Relaxed structures: I-42d CuInS2(110) on P-4m2 AlInP2(100) [zincblende (110)]

1 cell of CuInS2(110) on 2 of AlInP2(100), with [1-1-1] along [011]; the film is strained by +2.9% and +2.5% in the plane and −2.3% along its normal. The learned potential PET-MAD placed the film on the substrate, for up to three pairs of terminations. DFT then relaxed up to 6 Å on each side of the interface, with the rest of the substrate held and the rest of the film rigid, and the same atoms of each slab alone.

The interface (10 Al, 12 Cu, 22 In, 20 P and 24 S atoms), relaxed in r2SCAN+rVV10:
88
Lattice="3.9996 5.688 0 -3.9996 5.688 0 0 0 56" pbc="T T F"
P -2.005 3.937 7.493
P 1.995 3.938 7.493
In -0.006 5.266 8.075
In -0.006 10.954 8.075
P 0 1.528 9.631
P 0 7.216 9.631
Al -1.999 8.508 9.582
Al 2.001 8.508 9.582
P -1.999 4.105 11.624
P 2.001 4.105 11.624
In 0.002 5.67 11.671
In 0.002 11.358 11.671
P 0 1.55 13.639
Al -2 2.844 13.639
Al 2 2.844 13.639
P 0 7.238 13.639
In 0 0 15.639
P -2 4.138 15.639
P 2 4.138 15.639
In 0 5.688 15.639
P 0 1.55 17.639
Al -2 2.844 17.639
Al 2 2.844 17.639
P 0 7.238 17.639
In 0 0 19.639
P -2 4.138 19.639
P 2 4.138 19.639
In 0 5.688 19.639
P -0.001 1.56 21.629
P 0.002 7.228 21.649
Al -1.991 8.53 21.634
Al 1.992 8.529 21.628
P 1.984 4.133 23.631
P -1.986 4.151 23.613
In -0.007 11.356 23.59
In 0.007 5.732 23.709
Al 1.923 8.47 25.536
P -0.006 1.561 25.595
Al -1.938 8.488 25.599
P -0.003 7.148 25.784
S -1.903 4.199 27.416
Cu 0.085 5.588 27.43
S 1.894 4.097 27.507
In 3.916 5.587 27.459
S -0.161 6.957 29.311
Cu -2.056 8.335 29.344
In 1.955 8.297 29.407
S 0.072 1.275 29.54
S 2.064 4.112 31.158
In -0.033 5.474 31.307
Cu -0.051 11.147 31.315
S -2.154 4.126 31.378
S -0.148 1.282 33.074
In -2.038 8.329 33.179
Cu 1.962 8.339 33.18
S 0.074 6.973 33.286
S -1.926 4.129 34.971
Cu -0.037 5.496 35.077
In -0.038 11.173 35.078
S 1.851 4.126 35.183
S -0.148 6.97 36.87
Cu -2.037 8.339 36.976
In 1.962 8.329 36.975
S 0.074 1.285 37.082
S 2.074 4.129 38.767
In -0.038 5.485 38.874
Cu -0.037 11.184 38.873
S -2.148 4.126 38.979
S -0.148 1.282 40.666
In -2.038 8.329 40.771
Cu 1.962 8.339 40.772
S 0.074 6.973 40.878
S -1.926 4.129 42.563
Cu -0.037 5.496 42.669
In -0.038 11.173 42.67
S 1.851 4.126 42.775
S -0.142 6.971 44.448
Cu -2.02 8.337 44.609
In 1.947 8.351 44.58
S 0.065 1.307 44.66
S 2.15 4.202 46.344
In 0.019 5.461 46.456
S -2.156 4.203 46.554
Cu 3.993 5.696 46.598
In -2.165 7.912 47.787
Cu 1.986 8.004 47.779
S 0.04 6.994 48.396
S -0.211 1.239 48.507

The strained slab of I-42d CuInS2(110) alone (12 Cu, 12 In and 24 S atoms), relaxed in r2SCAN+rVV10:
48
Lattice="3.9996 5.688 0 -3.9996 5.688 0 0 0 34.56" pbc="T T F"
S 1.763 4.087 6.706
S -1.96 4.15 6.794
Cu -0.032 5.171 7.406
In -0.171 10.751 7.395
S -0.154 7.044 8.65
Cu -1.988 8.511 8.586
In 2.015 8.31 8.741
S 0.147 1.351 8.846
S 2.07 4.149 10.537
In -0.051 5.501 10.63
Cu -0.023 11.197 10.599
S -2.147 4.125 10.752
S -0.148 1.282 12.43
In -2.038 8.329 12.534
Cu 1.962 8.339 12.535
S 0.074 6.973 12.642
S -1.926 4.129 14.327
Cu -0.037 5.496 14.432
In -0.038 11.173 14.434
S 1.851 4.126 14.538
S -0.148 6.97 16.226
Cu -2.037 8.339 16.331
In 1.962 8.329 16.33
S 0.074 1.285 16.438
S 2.074 4.129 18.123
In -0.038 5.485 18.23
Cu -0.037 11.184 18.228
S -2.148 4.126 18.334
S -0.148 1.282 20.022
In -2.038 8.329 20.126
Cu 1.962 8.339 20.127
S 0.074 6.973 20.234
S -1.926 4.129 21.919
Cu -0.037 5.496 22.024
In -0.038 11.173 22.026
S 1.851 4.126 22.13
S -0.142 6.971 23.804
In 1.947 8.351 23.936
S 0.065 1.307 24.015
Cu -2.02 8.337 23.964
S 2.15 4.202 25.7
In 0.019 5.461 25.812
S -2.156 4.203 25.91
Cu 3.993 5.696 25.953
In -2.165 7.912 27.142
Cu 1.986 8.004 27.135
S 0.04 6.994 27.751
S -0.211 1.239 27.863

The interface (10 Al, 12 Cu, 22 In, 20 P and 24 S atoms), relaxed in r2SCAN+rVV10:
88
Lattice="3.9996 5.688 0 -3.9996 5.688 0 0 0 56" pbc="T T F"
P -0.003 1.447 7.379
P -0.003 7.135 7.379
Al -2.002 8.162 8.053
Al 1.998 8.162 8.053
In 0.002 0.021 9.504
In 0.002 5.709 9.504
P -2 4.163 9.671
P 2 4.163 9.671
P 0.001 1.526 11.591
P 0.001 7.214 11.591
Al -1.999 8.517 11.648
Al 2.001 8.517 11.648
In 0 0 13.62
P -2 4.138 13.62
P 2 4.138 13.62
In 0 5.688 13.62
P 0 1.55 15.62
Al -2 2.844 15.62
Al 2 2.844 15.62
P 0 7.238 15.62
In 0 0 17.62
P -2 4.138 17.62
P 2 4.138 17.62
In 0 5.688 17.62
P 0 1.55 19.619
Al -2 2.844 19.619
Al 2 2.844 19.619
P 0 7.238 19.619
P 1.998 4.135 21.617
P -2 4.151 21.598
In 0.006 5.696 21.634
In 3.992 5.691 21.623
P 0.003 1.56 23.63
Al 2.003 2.877 23.645
Al 1.993 8.515 23.564
P -0.006 7.238 23.65
P -1.993 4.171 25.514
In 3.918 5.586 25.525
In 0.075 5.628 25.61
P 1.99 4.024 25.694
Cu -1.931 8.404 27.526
S 0.101 1.371 27.638
In 1.921 8.403 27.569
S -0.109 6.968 27.744
S 1.867 4.11 29.411
Cu -0.008 5.483 29.512
S -1.904 4.128 29.623
In -0.032 11.136 29.578
S 0.092 6.962 31.315
In -2.016 8.32 31.423
Cu 1.968 8.335 31.412
S -0.139 1.288 31.535
S -2.133 4.12 33.215
In -0.023 5.479 33.319
Cu -0.022 11.177 33.32
S 2.089 4.123 33.427
S 0.089 1.279 35.112
Cu -2.022 8.333 35.217
In 1.977 8.323 35.219
S -0.133 6.964 35.324
S 1.867 4.12 37.011
Cu -0.022 5.489 37.116
In -0.023 11.167 37.115
S -1.911 4.123 37.223
S 0.089 6.967 38.908
In -2.022 8.323 39.015
Cu 1.978 8.334 39.013
S -0.133 1.276 39.12
S -2.133 4.12 40.807
In -0.023 5.479 40.911
Cu -0.022 11.177 40.912
S 2.089 4.123 41.019
S 0.089 1.279 42.704
Cu -2.022 8.333 42.809
In 1.977 8.323 42.811
S -0.133 6.964 42.916
S 1.873 4.121 44.589
Cu -0.005 5.487 44.749
In -0.038 11.188 44.721
S -1.919 4.145 44.8
S 0.166 7.039 46.485
In -1.966 8.299 46.597
S -0.141 1.353 46.695
Cu -1.991 2.845 46.739
In -0.15 5.062 47.928
Cu 0.002 10.842 47.92
S 2.055 4.144 48.537
S -2.196 4.077 48.648
